Relaxed structures: Pm-3m TmMg(110) on Pmc21 AlInN2(100) [wurtzite (11-20)]

3 cells of TmMg(110) on 2 of AlInN2(100), with [1-10] along [001]; the film is strained by +2.8% and +1.6% in the plane and −1.1% along its normal. The learned potential PET-MAD placed the film on the substrate, for up to three pairs of terminations. DFT then relaxed up to 6 Å on each side of the interface, with the rest of the substrate held and the rest of the film rigid, and the same atoms of each slab alone.

The interface (24 Al, 24 In, 15 Mg, 48 N and 15 Tm atoms), relaxed in r2SCAN+rVV10:
126
Lattice="5.3682 0 0 0 11.5243 0 0 0 44.8" pbc="T T F"
N 1.823 2.096 6.852
N 4.508 3.668 6.851
N 1.823 7.858 6.852
N 4.508 9.431 6.851
Al 0.074 2.176 7.166
Al 2.759 3.588 7.166
Al 0.074 7.938 7.166
Al 2.759 9.351 7.166
In 2.658 0.975 8.437
In 5.342 4.79 8.438
In 2.658 6.738 8.437
In 5.342 10.552 8.438
N 4.833 1.093 8.559
N 2.15 4.671 8.559
N 4.833 6.856 8.559
N 2.15 10.434 8.559
N 1.902 2.084 10.147
N 4.587 3.679 10.146
N 1.902 7.846 10.147
N 4.587 9.441 10.146
Al 0.015 1.969 10.195
Al 2.7 3.794 10.195
Al 0.015 7.731 10.195
Al 2.7 9.556 10.195
In 2.688 1.014 11.808
N 4.87 1.093 11.808
In 0.004 4.748 11.808
N 2.185 4.669 11.808
In 2.688 6.776 11.808
N 4.87 6.855 11.808
N 2.185 10.431 11.808
In 0.004 10.511 11.808
Al 0.011 1.957 13.452
N 1.888 2.109 13.452
N 4.572 3.653 13.452
Al 2.695 3.805 13.452
Al 0.011 7.719 13.452
N 1.888 7.871 13.452
N 4.572 9.415 13.452
Al 2.695 9.568 13.452
In 2.688 1.014 15.096
N 4.87 1.093 15.096
In 0.004 4.748 15.096
N 2.185 4.669 15.096
In 2.688 6.776 15.096
N 4.87 6.855 15.096
N 2.185 10.431 15.096
In 0.004 10.511 15.096
Al 0.011 1.957 16.74
N 1.888 2.109 16.74
N 4.572 3.653 16.74
Al 2.695 3.805 16.74
Al 0.011 7.719 16.74
N 1.888 7.871 16.74
N 4.572 9.415 16.74
Al 2.695 9.568 16.74
In 2.688 1.014 18.384
N 4.87 1.093 18.384
In 0.004 4.748 18.384
N 2.185 4.669 18.384
In 2.688 6.776 18.384
N 4.87 6.855 18.384
N 2.185 10.431 18.384
In 0.004 10.511 18.384
Al 0.011 1.957 20.028
N 1.888 2.109 20.028
N 4.572 3.653 20.028
Al 2.695 3.805 20.028
Al 0.011 7.719 20.028
N 1.888 7.871 20.028
N 4.572 9.415 20.028
Al 2.695 9.568 20.028
N 4.853 1.026 21.616
N 2.145 4.728 21.608
N 2.148 10.437 21.617
In 2.688 1.004 21.654
In 5.344 4.799 21.675
N 4.869 6.915 21.728
In 5.335 10.463 21.73
In 2.666 6.825 21.771
Al 5.354 1.942 23.191
N 4.47 3.603 23.175
Al 2.601 3.806 23.207
Al 2.646 9.684 23.228
N 1.856 2.081 23.254
Al 0.009 7.734 23.39
N 1.917 7.93 23.494
N 4.55 9.439 23.503
N 1.933 4.513 24.796
N 4.909 1.306 24.904
N 2.342 10.59 24.861
In 2.653 1.256 25.054
In 5.116 4.163 25.088
N 4.908 6.936 25.143
In 1.844 6.541 25.314
In 0.23 10.73 25.252
Tm 3.626 8.81 25.606
Mg 2.228 3.82 26.766
Tm 4.944 1.757 27.017
Tm 4.477 6.071 27.149
Mg 2.248 11.123 27.385
Mg 1.401 8.149 27.653
Tm 2.098 1.94 29.68
Mg 4.704 3.867 29.722
Mg 4.805 11.426 29.67
Tm 1.959 5.751 29.768
Mg 4.693 7.837 29.795
Tm 2.103 9.703 30.108
Mg 2.044 0.05 32.439
Tm 4.728 1.97 32.439
Mg 2.044 3.891 32.439
Tm 4.728 5.812 32.439
Mg 2.044 7.732 32.439
Tm 4.728 9.653 32.439
Mg 4.735 0.051 35.078
Tm 2.044 1.971 35.14
Mg 4.735 3.892 35.078
Tm 2.044 5.812 35.14
Mg 4.735 7.734 35.078
Tm 2.044 9.654 35.14
Tm 4.728 1.971 37.66
Tm 4.728 5.812 37.66
Tm 4.728 9.654 37.66
Mg 2.045 0.051 37.792
Mg 2.045 3.893 37.792
Mg 2.045 7.734 37.792

The strained slab of Pm-3m TmMg(110) alone (15 Mg and 15 Tm atoms), relaxed in r2SCAN+rVV10:
30
Lattice="5.3682 0 0 0 11.5243 0 0 0 24" pbc="T T F"
Mg 2.01 0.051 6.679
Mg 2.01 3.892 6.679
Mg 2.01 7.733 6.679
Tm 4.694 1.971 6.955
Tm 4.694 5.812 6.955
Tm 4.694 9.654 6.955
Tm 2.01 1.971 9.309
Tm 2.01 5.813 9.309
Tm 2.01 9.654 9.309
Mg 4.694 0.051 9.461
Mg 4.694 3.892 9.461
Mg 4.694 7.733 9.461
Mg 2.009 0.05 12.005
Tm 4.693 1.971 12.005
Mg 2.009 3.892 12.005
Tm 4.693 5.812 12.005
Mg 2.009 7.733 12.005
Tm 4.693 9.654 12.005
Mg 4.699 0.051 14.644
Mg 4.699 3.893 14.644
Mg 4.699 7.734 14.644
Tm 2.009 1.972 14.706
Tm 2.009 5.813 14.706
Tm 2.009 9.654 14.706
Tm 4.693 1.971 17.226
Tm 4.693 5.813 17.226
Tm 4.693 9.654 17.226
Mg 2.009 0.052 17.358
Mg 2.009 3.893 17.358
Mg 2.009 7.735 17.358

The interface (24 Al, 24 In, 15 Mg, 48 N and 15 Tm atoms), relaxed in r2SCAN+rVV10:
126
Lattice="5.3682 0 0 0 11.5243 0 0 0 44.8" pbc="T T F"
In 2.756 0.914 7.107
N 4.811 1.071 7.066
N 2.125 4.695 7.068
In 0.07 4.851 7.105
In 2.756 6.677 7.107
N 4.811 6.833 7.066
N 2.125 10.457 7.068
In 0.07 10.613 7.105
Al 5.357 1.952 8.627
N 1.869 2.113 8.611
N 4.555 3.653 8.61
Al 2.674 3.813 8.627
Al 5.357 7.714 8.627
N 1.869 7.875 8.611
N 4.555 9.415 8.61
Al 2.674 9.576 8.627
In 2.675 1.01 10.29
N 4.859 1.095 10.293
N 2.175 4.669 10.295
In 5.359 4.753 10.291
In 2.675 6.772 10.29
N 4.859 6.857 10.293
N 2.175 10.431 10.295
In 5.359 10.515 10.291
Al 0.011 1.957 11.926
N 1.888 2.109 11.926
N 4.572 3.653 11.926
Al 2.695 3.805 11.926
Al 0.011 7.719 11.926
N 1.888 7.871 11.926
N 4.572 9.415 11.926
Al 2.695 9.568 11.926
In 2.688 1.014 13.57
N 4.87 1.093 13.57
In 0.004 4.748 13.57
N 2.185 4.669 13.57
In 2.688 6.776 13.57
N 4.87 6.855 13.57
N 2.185 10.431 13.57
In 0.004 10.511 13.57
Al 0.011 1.957 15.214
N 1.888 2.109 15.214
N 4.572 3.653 15.214
Al 2.695 3.805 15.214
Al 0.011 7.719 15.214
N 1.888 7.871 15.214
N 4.572 9.415 15.214
Al 2.695 9.568 15.214
In 2.688 1.014 16.858
N 4.87 1.093 16.858
In 0.004 4.748 16.858
N 2.185 4.669 16.858
In 2.688 6.776 16.858
N 4.87 6.855 16.858
N 2.185 10.431 16.858
In 0.004 10.511 16.858
Al 0.011 1.957 18.502
N 1.888 2.109 18.502
N 4.572 3.653 18.502
Al 2.695 3.805 18.502
Al 0.011 7.719 18.502
N 1.888 7.871 18.502
N 4.572 9.415 18.502
Al 2.695 9.568 18.502
In 2.688 1.014 20.146
N 4.87 1.093 20.146
In 0.004 4.748 20.146
N 2.185 4.669 20.146
In 2.688 6.776 20.146
N 4.87 6.855 20.146
N 2.185 10.431 20.146
In 0.004 10.511 20.146
Al 2.697 3.771 21.735
Al 0.02 1.949 21.772
N 1.908 2.068 21.841
N 4.582 3.656 21.813
Al 0.009 7.745 21.763
N 1.897 7.876 21.814
Al 2.7 9.581 21.765
N 4.587 9.453 21.851
N 2.116 4.702 23.269
N 4.832 6.846 23.348
N 4.849 1.086 23.376
N 2.143 10.449 23.369
In 5.302 4.743 23.51
In 2.642 6.778 23.479
In 2.665 1.04 23.599
In 5.331 10.505 23.598
Al 2.571 3.962 24.899
Al 2.632 9.519 24.902
Al 5.345 1.956 24.977
Al 5.306 7.577 25.025
N 4.472 3.642 25.235
N 1.811 7.873 25.247
N 1.86 2.201 25.284
N 4.489 9.333 25.308
Mg 0.395 4.786 26.747
Tm 2.96 6.683 26.83
Mg 1.208 0.793 27.029
Tm 3.467 2.74 27.146
Tm 3.999 10.755 27.068
Mg 1.027 8.994 27.173
Tm 0.689 6.748 29.603
Mg 3.41 8.665 29.572
Tm 0.72 2.899 29.707
Mg 3.404 4.846 29.659
Mg 3.426 0.965 29.755
Tm 0.778 10.63 29.786
Mg 0.733 0.987 32.283
Tm 3.417 2.908 32.283
Mg 0.733 4.828 32.283
Tm 3.417 6.749 32.283
Mg 0.733 8.67 32.283
Tm 3.417 10.591 32.283
Mg 3.423 0.988 34.922
Mg 3.423 4.83 34.922
Mg 3.423 8.671 34.922
Tm 0.733 2.908 34.984
Tm 0.733 6.75 34.984
Tm 0.733 10.591 34.984
Tm 3.417 2.908 37.504
Tm 3.417 6.75 37.504
Tm 3.417 10.591 37.504
Mg 0.733 0.989 37.636
Mg 0.733 4.83 37.636
Mg 0.733 8.671 37.636
